Relaxed structures from a DFT study of the asymmetric 44.4° grain boundary (1 -11 5)/(-1 -1 1) (Σ21) in L12 Al3Sc

They can include metastable forms and reference structures, such as a clean host or a free molecule. Learned potentials proposed many of the starting structures, and made any amorphous part.

A form of the boundary (282 Al and 94 Sc atoms), relaxed in r2SCAN:
376
Lattice="10.0101 0 0.0024 5.0051 20.2277 -0.005 3.2434 -0.6006 32.4872" pbc="T T T"
Sc 4.178 1.862 0.133
Al 9.177 1.853 0.146
Al 6.665 11.972 0.2
Al 11.677 11.973 0.194
Sc 2.518 5.574 0.448
Al 7.519 5.581 0.462
Al 10.001 15.683 0.539
Al 4.996 15.682 0.559
Al 5.837 9.289 0.849
Sc 10.854 9.298 0.821
Al 8.343 19.406 0.854
Al 13.341 19.397 0.858
Al 1.677 2.89 1.131
Al 6.674 2.886 1.152
Al 4.162 13.005 1.232
Sc 9.176 13 1.212
Al 5.01 6.611 1.49
Al 10.026 6.605 1.464
Sc 7.503 16.722 1.552
Al 12.497 16.71 1.577
Sc 0.836 0.203 1.85
Al 5.835 0.203 1.857
Al 3.34 10.322 1.887
Al 8.344 10.324 1.851
Sc 9.183 3.916 2.141
Al 4.169 3.92 2.162
Al 6.668 14.038 2.258
Al 11.679 14.036 2.267
Al 2.52 7.637 2.502
Sc 7.522 7.643 2.504
Al 10.007 17.747 2.58
Al 4.993 17.752 2.565
Al 3.343 1.247 2.84
Al 8.337 1.225 2.849
Sc 5.834 11.362 2.909
Al 10.86 11.354 2.901
Al 1.689 4.955 3.141
Al 6.674 4.954 3.155
Al 9.195 15.077 3.239
Sc 4.154 15.082 3.272
Al 10.055 8.667 3.481
Al 5.01 8.667 3.556
Al 7.49 18.782 3.567
Sc 12.498 18.759 3.574
Al 10.852 2.268 3.823
Sc 5.833 2.266 3.854
Al 8.339 12.382 3.936
Al 13.341 12.397 3.974
Al 9.186 5.958 4.132
Sc 4.171 5.972 4.195
Al 6.651 16.1 4.276
Al 11.671 16.078 4.422
Al 7.515 9.725 4.563
Sc 12.529 9.697 4.625
Al 10.004 19.817 4.578
Al 14.988 19.815 4.562
Al 8.338 3.289 4.832
Al 3.356 3.311 4.91
Al 5.784 13.422 4.988
Sc 10.838 13.387 4.955
Al 6.673 7.006 5.201
Al 11.703 6.997 5.171
Al 14.19 17.15 5.31
Sc 9.141 17.159 5.264
Al 7.494 0.608 5.539
Sc 2.482 0.655 5.51
Al 5.027 10.737 5.619
Al 10.031 10.73 5.611
Sc 10.852 4.317 5.783
Al 8.334 14.475 5.8
Al 5.868 4.361 5.854
Sc 9.234 8.004 6.039
Al 13.28 14.452 6.103
Al 4.186 7.985 6.236
Al 6.621 18.202 6.262
Al 11.633 18.101 6.399
Al 10.005 1.667 6.52
Al 4.959 1.639 6.603
Sc 7.485 11.771 6.678
Al 8.341 5.317 6.838
Al 12.521 11.797 6.763
Al 3.262 5.405 7.062
Sc 5.851 15.486 7.065
Al 6.734 9.075 7.206
Al 9.182 19.278 7.33
Sc 14.158 19.257 7.334
Al 11.703 8.941 7.433
Sc 7.528 2.643 7.511
Al 2.44 2.667 7.742
Sc 10.704 15.416 7.712
Al 10.878 6.388 7.848
Al 10.142 12.547 7.808
Al 4.85 12.764 7.76
Al 13.296 16.533 7.883
Sc 5.87 6.476 7.997
Al 8.178 16.841 8.026
Al 1.682 -0.014 8.135
Al 6.537 -0.019 8.075
Al 9.255 9.963 8.116
Sc 4.242 9.942 8.22
Al 4.965 3.763 8.315
Al 7.963 14.063 8.314
Al 10.034 3.93 8.441
Al 8.497 7.395 8.553
Al 9.619 1.595 9.33
Al 15.044 16.974 9.881
Sc 12.489 12.644 10.03
Al 5.018 14.248 10.032
Sc 12.527 6.982 10.217
Al 12.28 9.804 10.213
Al 12.397 15.529 10.216
Al 9.983 17.012 10.238
Sc 12.489 18.413 10.235
Al 7.55 18.486 10.212
Al 9.929 19.9 10.242
Al 7.284 1.125 10.337
Sc 7.526 4.032 10.285
Al 2.433 4.056 10.28
Sc 7.364 9.72 10.258
Al 9.914 11.257 10.347
Al 5.078 11.461 10.335
Al 9.962 14.104 10.255
Al 9.991 5.631 10.412
Al 4.982 8.227 10.355
Al 7.434 12.677 10.41
Al 15.125 19.588 10.37
Sc 2.432 1.187 10.491
Al 4.98 2.45 10.526
Al 4.915 5.419 10.48
Al 9.981 8.438 10.459
Sc 7.499 15.629 10.472
Al 7.279 6.829 10.639
Sc 9.172 1.114 12.578
Sc 4.113 9.824 12.63
Al 11.631 11.253 12.612
Al 14.119 12.717 12.591
Al 11.663 14.107 12.608
Sc 14.152 15.602 12.569
Al 11.65 17.014 12.628
Al 6.664 2.577 12.716
Al 11.6 2.637 12.71
Al 9.136 4.015 12.704
Al 11.644 5.52 12.698
Al 4.112 6.921 12.708
Al 6.594 8.372 12.74
Al 11.642 8.375 12.688
Al 9.101 9.81 12.696
Al 6.635 11.235 12.692
Sc 9.136 12.712 12.708
Al 6.624 14.149 12.689
Al 9.18 15.59 12.692
Al 6.63 17.057 12.695
Sc 9.149 18.462 12.675
Al 14.111 18.454 12.683
Al 6.658 19.917 12.729
Al 11.636 19.907 12.652
Al 4.123 1.117 12.778
Sc 4.092 4.003 12.792
Al 6.613 5.403 12.798
Sc 9.115 6.917 12.813
Sc 10.803 9.815 15.049
Al 13.299 11.263 15.001
Sc 5.789 12.693 15.026
Al 10.822 12.698 15.016
Al 8.297 14.149 15.046
Al 13.311 14.141 14.987
Al 5.794 15.587 15.022
Sc 10.819 15.581 15.02
Al 13.305 17.027 15.006
Al 10.813 18.47 15.045
Sc 15.808 18.478 15.035
Al 13.307 19.92 15.021
Sc 5.804 1.131 15.082
Al 10.793 1.146 15.061
Al 3.282 2.576 15.102
Al 8.308 2.571 15.066
Al 5.786 4.018 15.121
Sc 10.801 4.049 15.07
Al 3.291 5.482 15.112
Al 8.29 5.462 15.112
Sc 5.786 6.915 15.11
Al 10.807 6.928 15.095
Al 8.285 8.374 15.092
Al 13.306 8.375 15.063
Al 5.77 9.811 15.065
Al 8.293 11.252 15.056
Al 8.303 17.026 15.052
Al 8.316 19.903 15.096
Al 9.95 -0.286 17.39
Al 7.454 1.147 17.441
Al 9.963 2.592 17.434
Al 9.969 5.468 17.44
Al 9.973 8.365 17.43
Sc 7.463 9.802 17.437
Al 12.497 9.807 17.421
Al 4.961 11.243 17.423
Al 9.981 11.243 17.395
Al 7.46 12.689 17.392
Sc 12.48 12.702 17.377
Al 14.975 14.135 17.374
Al 9.976 14.156 17.375
Sc 7.465 15.569 17.417
Al 12.48 15.599 17.365
Al 9.958 17.047 17.42
Al 14.985 17.042 17.384
Al 7.473 18.471 17.425
Sc 12.462 18.487 17.404
Al 4.959 -0.303 17.466
Sc 2.459 1.139 17.451
Al 4.961 2.59 17.48
Sc 7.448 4.036 17.466
Al 12.472 4.03 17.464
Al 4.956 5.476 17.499
Al 7.444 6.92 17.471
Sc 12.478 6.924 17.461
Al 4.967 8.354 17.485
Al 11.673 11.245 19.747
Sc 9.151 12.7 19.673
Al 11.654 14.214 19.688
Sc 14.174 15.614 19.695
Al 14.143 18.5 19.709
Al 6.63 -0.289 19.835
Al 11.608 -0.3 19.757
Al 4.155 1.163 19.804
Sc 9.117 1.155 19.811
Al 11.637 2.56 19.791
Al 9.086 4.027 19.794
Al 11.642 5.469 19.797
Sc 9.13 6.906 19.779
Al 11.632 8.383 19.795
Al 9.165 9.807 19.79
Al 6.625 11.242 19.799
Al 14.155 12.697 19.778
Al 6.623 14.097 19.789
Al 9.13 15.602 19.783
Al 6.666 16.98 19.777
Al 11.603 17.04 19.77
Al 6.617 2.603 19.859
Sc 4.114 4.015 19.917
Al 6.603 5.51 19.879
Al 4.147 6.901 19.896
Al 6.635 8.365 19.874
Sc 14.153 9.793 19.856
Sc 9.094 18.503 19.908
Al 10.987 12.788 21.847
Sc 10.767 3.988 22.014
Al 8.285 11.179 22.027
Al 13.351 14.198 22.006
Al 13.286 17.167 21.961
Sc 15.834 18.43 21.995
Al 3.142 0.029 22.116
Al 10.832 6.94 22.076
Al 8.352 8.36 22.139
Al 13.284 11.39 22.131
Al 8.275 13.986 22.074
Al 10.982 18.492 22.15
Al 8.337 -0.282 22.244
Al 8.284 2.605 22.248
Al 8.304 5.513 22.231
Al 13.188 8.156 22.151
Sc 10.902 9.898 22.228
Sc 10.74 15.585 22.201
Al 15.833 15.561 22.206
Al 10.716 1.131 22.274
Sc 5.778 1.204 22.251
Al 5.869 4.088 22.27
Al 5.986 9.813 22.273
Sc 5.74 12.635 22.269
Al 13.249 5.369 22.454
Sc 5.777 6.974 22.456
Al 3.222 2.643 22.605
Al 8.647 18.022 23.157
Al 9.769 12.222 23.933
Al 8.232 15.688 24.045
Al 10.303 5.554 24.172
Al 13.301 15.854 24.171
Sc 14.024 9.675 24.267
Al 9.011 9.654 24.371
Al 11.73 19.636 24.411
Al 16.584 19.632 24.351
Al 10.088 2.776 24.46
Sc 12.396 13.141 24.489
Al 4.97 3.084 24.603
Al 7.388 13.229 24.638
Al 13.417 6.853 24.726
Al 8.124 7.07 24.678
Al 15.826 16.95 24.744
Sc 7.562 4.201 24.775
Sc 10.738 16.974 24.976
Al 6.564 10.677 25.054
Al 9.084 0.339 25.156
Sc 4.109 0.361 25.152
Al 11.532 10.542 25.281
Sc 12.415 4.131 25.421
Al 15.005 14.212 25.424
Al 9.926 14.301 25.648
Al 5.746 7.821 25.723
Sc 10.781 7.846 25.808
Al 13.307 17.978 25.883
Al 8.261 17.95 25.966
Al 6.633 1.516 26.087
Al 11.645 1.415 26.224
Al 14.08 11.633 26.25
Al 4.987 5.166 26.383
Sc 9.033 11.613 26.447
Al 12.398 15.256 26.632
Al 9.933 5.142 26.686
Sc 7.414 15.3 26.704
Al 8.235 8.888 26.875
Al 13.239 8.88 26.867
Al 10.772 19.009 26.947
Sc 15.784 18.962 26.976
Al 4.076 2.468 27.176
Sc 9.125 2.458 27.222
Al 6.563 12.62 27.316
Al 11.593 12.611 27.285
Sc 7.429 6.23 27.532
Al 12.482 6.195 27.499
Al 14.91 16.307 27.576
Al 9.928 16.329 27.654
Al 3.278 -0.198 27.925
Al 8.262 -0.2 27.908
Sc 5.737 9.921 27.861
Al 10.751 9.893 27.924
Al 6.595 3.54 28.064
Al 11.615 3.517 28.21
Sc 14.096 13.646 28.291
Al 9.081 13.66 28.355
Al 4.925 7.22 28.512
Al 9.927 7.235 28.551
Sc 12.434 17.351 28.632
Al 7.415 17.35 28.663
Al 10.776 0.835 28.919
Sc 5.768 0.858 28.912
Al 13.256 10.951 28.93
Al 8.211 10.951 29.005
Al 9.072 4.541 29.247
Sc 14.112 4.535 29.214
Al 11.592 14.663 29.331
Al 16.577 14.663 29.346
Al 7.407 8.263 29.585
Sc 12.432 8.256 29.577
Al 9.93 18.392 29.638
Al 14.923 18.371 29.647
Al 8.259 1.87 29.907
Al 13.274 1.865 29.921
Sc 10.745 11.975 29.982
Al 15.746 11.981 29.984
Al 6.587 5.581 30.22
Al 11.598 5.579 30.228
Sc 9.083 15.701 30.345
Al 14.097 15.697 30.325
Al 9.922 9.293 30.635
Al 14.927 9.295 30.599
Al 12.431 19.414 30.63
Sc 17.43 19.415 30.636
Al 5.769 2.907 30.909
Sc 10.763 2.895 30.934
Al 8.24 13.012 31.022
Al 13.256 13.006 30.997
Sc 9.09 6.617 31.274
Al 14.104 6.612 31.255
Al 11.592 16.732 31.334
Al 16.589 16.728 31.355
Al 4.925 0.22 31.628
Al 9.924 0.211 31.632
Al 12.429 10.328 31.637
Sc 7.412 10.319 31.665
Al 8.266 3.934 31.947
Al 13.27 3.935 31.927
Al 10.747 14.036 32.024
Sc 15.748 14.043 32.039
Al 6.589 7.644 32.292
Al 11.601 7.645 32.286
Al 9.09 17.765 32.34
Sc 14.088 17.755 32.353

A form of the boundary (285 Al and 95 Sc atoms), relaxed in r2SCAN:
380
Lattice="10.0101 0 0.0011 5.0051 20.2277 -0.0107 -3.4947 0.4749 32.8792" pbc="T T T"
Al 0 0 0
Al 5.005 0 0
Sc 2.503 10.114 0
Al 7.508 10.114 0
Al 5.841 13.82 0.297
Sc 10.847 13.827 0.299
Al 3.337 3.72 0.373
Al 8.337 3.72 0.381
Sc 9.185 17.543 0.631
Al 14.185 17.544 0.65
Al 6.669 7.432 0.715
Al 11.673 7.436 0.7
Sc 2.51 1.037 1.01
Al 7.507 1.037 1.038
Al 5.002 11.139 1.004
Al 10.009 11.143 0.993
Al 8.347 14.857 1.301
Al 13.347 14.854 1.309
Al 5.832 4.753 1.403
Sc 10.844 4.75 1.39
Al 4.164 8.464 1.718
Sc 9.167 8.467 1.717
Al 6.685 18.573 1.657
Al 11.68 18.579 1.683
Al 10.013 2.072 2.042
Sc 7.508 12.169 1.998
Al 12.509 12.167 2.004
Al 5.008 2.069 2.072
Sc 5.84 15.881 2.314
Al 10.844 15.894 2.33
Al 3.34 5.787 2.413
Al 8.335 5.789 2.428
Al 6.656 9.494 2.724
Al 11.677 9.491 2.718
Al 9.19 19.608 2.695
Sc 14.196 19.614 2.695
Al 5.003 13.191 3.002
Al 10.014 13.208 2.989
Al 2.521 3.101 3.076
Sc 7.503 3.11 3.086
Al 8.36 16.918 3.322
Al 13.348 16.925 3.337
Sc 5.826 6.828 3.431
Al 10.844 6.819 3.401
Al 1.708 0.42 3.681
Al 6.68 0.416 3.749
Sc 4.152 10.509 3.733
Al 9.151 10.517 3.723
Al 7.493 14.223 3.993
Sc 12.513 14.226 3.994
Al 5.005 4.144 4.144
Al 10.011 4.133 4.106
Al 5.854 17.928 4.327
Al 8.317 7.851 4.449
Sc 10.849 17.944 4.39
Al 3.321 7.834 4.466
Al 6.647 11.534 4.727
Al 11.672 11.557 4.727
Sc 4.184 1.448 4.804
Al 9.184 1.471 4.751
Al 4.998 15.258 4.998
Al 10.035 15.263 5.044
Sc 2.501 5.15 5.093
Al 7.469 5.186 5.153
Sc 10.817 8.901 5.412
Al 8.372 18.966 5.372
Al 13.353 18.993 5.397
Al 5.814 8.88 5.494
Sc 9.154 12.597 5.636
Al 4.161 12.574 5.716
Al 1.701 2.503 5.797
Al 6.686 2.505 5.804
Al 10.003 6.221 6.029
Sc 7.527 16.271 5.974
Al 12.536 16.326 6.021
Al 4.956 6.186 6.243
Sc 5.915 19.982 6.255
Al 10.854 19.985 6.435
Al 8.32 9.935 6.476
Al 3.265 9.872 6.558
Al 6.64 13.598 6.682
Al 11.649 13.593 6.715
Sc 9.165 3.54 6.837
Al 4.158 3.538 6.947
Al 4.992 17.308 7.032
Al 2.482 7.216 7.18
Sc 7.492 7.29 7.241
Al 9.982 17.35 7.172
Al 8.41 0.849 7.405
Sc 5.784 10.937 7.523
Al 10.782 11.032 7.535
Al 3.362 0.679 7.647
Al 9.184 14.502 7.738
Sc 4.153 14.625 7.678
Al 1.782 4.539 7.924
Al 6.534 4.562 7.939
Al 4.832 8.244 8.103
Al 7.584 18.275 8.087
Al 10.089 8.419 8.164
Sc 12.524 18.475 8.19
Al 0.925 1.777 8.306
Al 3.165 11.967 8.28
Al 8.302 11.981 8.28
Sc 5.904 1.738 8.415
Al 9.402 5.768 8.544
Al 11.654 15.714 8.494
Al 6.578 15.755 8.506
Al 5.205 19.398 8.776
Sc 9.097 16.25 9.901
Al 6.668 8.923 10.096
Sc 4.114 4.543 10.219
Al 6.619 6.158 10.174
Al 1.574 6.045 10.311
Sc 9.006 1.619 10.435
Al 3.871 1.734 10.368
Al 9.175 10.318 10.369
Al 6.638 11.733 10.418
Al 4.164 13.209 10.433
Sc 9.145 19.192 10.416
Al 1.522 3.194 10.506
Al 6.696 3.336 10.514
Al 3.973 7.42 10.477
Al 1.601 8.867 10.473
Sc 4.133 10.28 10.467
Al 11.622 11.718 10.479
Sc 4.12 16.131 10.481
Sc 9.166 13.21 10.632
Al 6.616 17.666 10.582
Al 11.66 20.322 10.556
Al 1.586 0.35 10.678
Al 9.051 4.551 10.721
Sc 9.093 7.485 10.663
Al 11.692 14.484 10.721
Al 6.635 14.585 10.695
Al 11.582 17.54 10.689
Al 3.905 18.927 10.83
Sc 5.729 1.693 12.788
Al 3.241 3.138 12.795
Al 5.736 4.588 12.785
Al 3.279 5.981 12.802
Sc 5.784 7.473 12.789
Al 5.776 10.316 12.847
Al 3.264 11.768 12.844
Al 8.277 17.554 12.778
Al 3.253 0.241 12.887
Al 8.234 0.25 12.926
Al 0.718 1.69 12.891
Al 8.26 3.096 12.902
Sc 0.758 4.589 12.924
Al 8.263 6.031 12.912
Al 0.795 7.463 12.881
Al 3.278 8.888 12.853
Al 8.265 8.92 12.897
Sc 10.776 10.332 12.887
Al 8.276 11.757 12.887
Sc 5.775 13.177 12.909
Al 3.289 14.652 12.918
Al 8.276 14.707 12.883
Al 5.758 16.096 12.909
Al 10.755 19.017 12.896
Al 10.765 13.199 12.974
Sc 10.762 16.085 12.963
Al 3.253 17.492 12.99
Sc 5.745 19.006 13.005
Al 4.929 0.252 15.235
Sc 2.413 1.678 15.247
Al 7.403 1.683 15.234
Al 4.91 3.136 15.188
Al 2.441 4.565 15.23
Sc 7.418 4.572 15.221
Al 4.921 6.008 15.205
Sc 2.433 7.445 15.22
Al 7.412 7.462 15.238
Al 4.928 8.891 15.226
Al 9.931 8.897 15.25
Sc 7.429 10.343 15.246
Al -0.088 0.242 15.278
Al -0.085 3.125 15.256
Al -0.085 6.026 15.25
Al 2.435 10.334 15.255
Al 4.936 11.767 15.263
Al 9.94 11.774 15.283
Sc 2.443 13.213 15.265
Al 7.439 13.231 15.28
Al 4.944 14.663 15.288
Al 9.933 14.668 15.291
Al 2.426 16.101 15.301
Sc 7.437 16.132 15.261
Al 4.937 17.561 15.321
Al 9.93 17.574 15.262
Al 7.438 19.012 15.277
Sc 12.437 19.009 15.28
Sc -0.913 1.676 17.599
Al 4.087 1.672 17.603
Al 1.594 3.11 17.618
Al 6.587 3.124 17.559
Sc 4.087 4.553 17.619
Al 9.098 4.583 17.579
Al 1.591 6.016 17.589
Al 6.58 6.021 17.592
Al 4.085 7.453 17.599
Sc 9.081 7.471 17.615
Al 1.584 8.911 17.596
Al 6.588 8.917 17.617
Sc 4.096 10.341 17.634
Al 9.09 10.351 17.625
Al 1.593 11.787 17.63
Al 4.112 13.222 17.642
Al 11.609 14.658 17.63
Al 11.609 17.559 17.624
Al 4.121 19.002 17.646
Sc 9.111 19.006 17.633
Al 6.596 20.432 17.645
Al 11.612 20.442 17.602
Al 6.596 11.793 17.654
Sc 9.091 13.24 17.66
Al 6.603 14.676 17.675
Sc 4.106 16.112 17.659
Al 9.084 16.119 17.65
Al 6.614 17.549 17.692
Sc 5.779 1.678 19.875
Al 8.271 3.193 19.89
Sc 0.762 4.599 19.917
Al 0.759 7.485 19.906
Al 0.769 1.667 19.984
Al 5.767 4.588 19.971
Al 3.248 5.977 19.997
Al 8.236 6.032 19.961
Sc 5.749 7.507 19.971
Al 3.248 8.927 19.992
Al 8.261 8.917 20.036
Sc 0.748 10.353 19.993
Al 5.748 10.368 20.033
Al 3.26 11.765 19.982
Al 8.246 11.796 20.027
Al 10.729 13.221 19.999
Al 3.261 14.653 19.967
Sc 10.766 16.095 19.956
Al 3.264 17.588 19.978
Al 10.807 18.994 19.989
Al 3.291 20.434 19.954
Al 8.272 20.443 19.993
Al 3.247 3.13 20.102
Sc 5.74 13.211 20.091
Al 8.245 14.703 20.077
Al 5.788 16.096 20.095
Al 8.283 17.546 20.085
Sc 5.796 18.991 20.092
Al 7.619 1.757 22.049
Al -0.058 3.144 22.191
Al 4.889 6.099 22.184
Al -0.168 6.2 22.159
Sc 2.358 7.474 22.248
Sc 2.431 13.199 22.217
Al 2.474 16.133 22.158
Al 9.938 20.335 22.202
Al -0.136 0.362 22.324
Al 4.908 3.018 22.298
Sc 7.404 4.553 22.399
Al 7.36 7.475 22.447
Al -0.098 8.966 22.4
Sc 7.391 10.404 22.413
Al 9.923 11.817 22.407
Al 7.551 13.265 22.402
Al 4.828 17.348 22.366
Al 10.002 17.49 22.374
Sc 2.518 19.065 22.445
Sc 2.379 1.492 22.464
Al 4.886 8.951 22.462
Al 2.35 10.366 22.511
Al 7.653 18.951 22.512
Al 9.95 14.639 22.568
Al 4.906 14.526 22.706
Sc 7.411 16.141 22.661
Al 4.856 11.761 22.784
Sc 2.427 4.435 22.979
Al 6.319 1.286 24.103
Al 2.122 14.916 24.336
Al 4.946 4.929 24.374
Al -0.13 4.97 24.386
Sc 5.62 18.946 24.464
Al 3.222 8.703 24.6
Al 8.359 8.717 24.6
Al 10.599 18.907 24.573
Sc -0.999 2.209 24.69
Al 1.435 12.265 24.716
Al 3.94 2.409 24.793
Al 6.692 12.441 24.776
Al 4.99 16.123 24.941
Al 9.743 16.145 24.956
Al 2.341 6.182 25.142
Sc 7.372 6.06 25.202
Al 8.162 20.005 25.232
Al 0.742 9.652 25.345
Sc 5.741 9.748 25.356
Al 3.114 19.835 25.474
Sc 4.032 13.394 25.639
Al 1.543 3.334 25.708
Al 9.042 13.468 25.7
Al 6.532 3.376 25.848
Al 7.367 17.146 25.933
Sc 2.359 17.145 26.043
Al -0.125 7.091 26.165
Al 4.884 7.087 26.197
Al 8.259 10.812 26.322
Al 0.67 0.699 26.445
Al 3.204 10.75 26.404
Sc 5.609 0.702 26.625
Al 6.568 14.498 26.637
Al -1.012 4.358 26.859
Sc 3.997 4.413 26.906
Al 1.521 14.463 26.851
Al 4.838 18.179 27.076
Al 9.823 18.181 27.083
Sc 2.37 8.087 27.244
Al 7.363 8.11 27.164
Al 5.71 11.805 27.385
Al -1.829 1.691 27.482
Al 3.152 1.718 27.508
Sc 0.707 11.783 27.467
Al 4.055 15.498 27.727
Al 1.49 5.421 27.836
Sc 9.023 15.534 27.787
Al 6.526 5.426 27.882
Al 2.34 19.213 28.129
Sc 7.34 19.236 28.076
Al -0.148 9.127 28.153
Al 4.878 9.151 28.153
Al 3.207 12.833 28.431
Al 8.203 12.85 28.414
Sc 0.675 2.74 28.49
Al 5.67 2.756 28.552
Al 6.519 16.54 28.736
Al 1.513 16.552 28.774
Sc -0.989 6.459 28.886
Al 4.032 6.461 28.887
Sc 7.372 10.175 29.147
Al 4.845 20.269 29.131
Al 2.373 10.167 29.157
Al 9.816 20.264 29.199
Sc 5.698 13.856 29.449
Al -1.824 3.759 29.543
Al 0.68 13.865 29.479
Al 3.165 3.766 29.558
Sc 4.021 17.575 29.794
Al 9.003 17.583 29.804
Al 1.51 7.476 29.891
Al 6.522 7.493 29.877
Sc -2.672 1.071 30.184
Al 2.334 1.076 30.185
Al -0.153 11.193 30.162
Al 4.868 11.19 30.156
Al 0.68 4.79 30.55
Al 3.189 14.895 30.452
Al 8.184 14.897 30.467
Sc 5.684 4.803 30.566
Al 1.512 18.612 30.838
Al 6.516 18.616 30.808
Al -0.985 8.518 30.876
Sc 4.016 8.516 30.882
Al -0.156 2.106 31.197
Al 4.839 2.111 31.223
Sc 2.357 12.217 31.163
Al 7.36 12.22 31.161
Sc 0.68 15.934 31.49
Al 5.693 15.931 31.477
Al -1.823 5.83 31.57
Al 3.177 5.827 31.579
Al 4.017 19.647 31.842
Al 1.515 9.541 31.887
Al 6.522 9.545 31.876
Sc 9.015 19.648 31.87
Al -2.661 3.14 32.23
Sc 2.339 3.141 32.248
Al -0.149 13.249 32.18
Al 4.855 13.252 32.165
Al 3.187 16.964 32.499
Al 8.187 16.964 32.507
Sc 0.677 6.857 32.581
Al 5.683 6.864 32.582
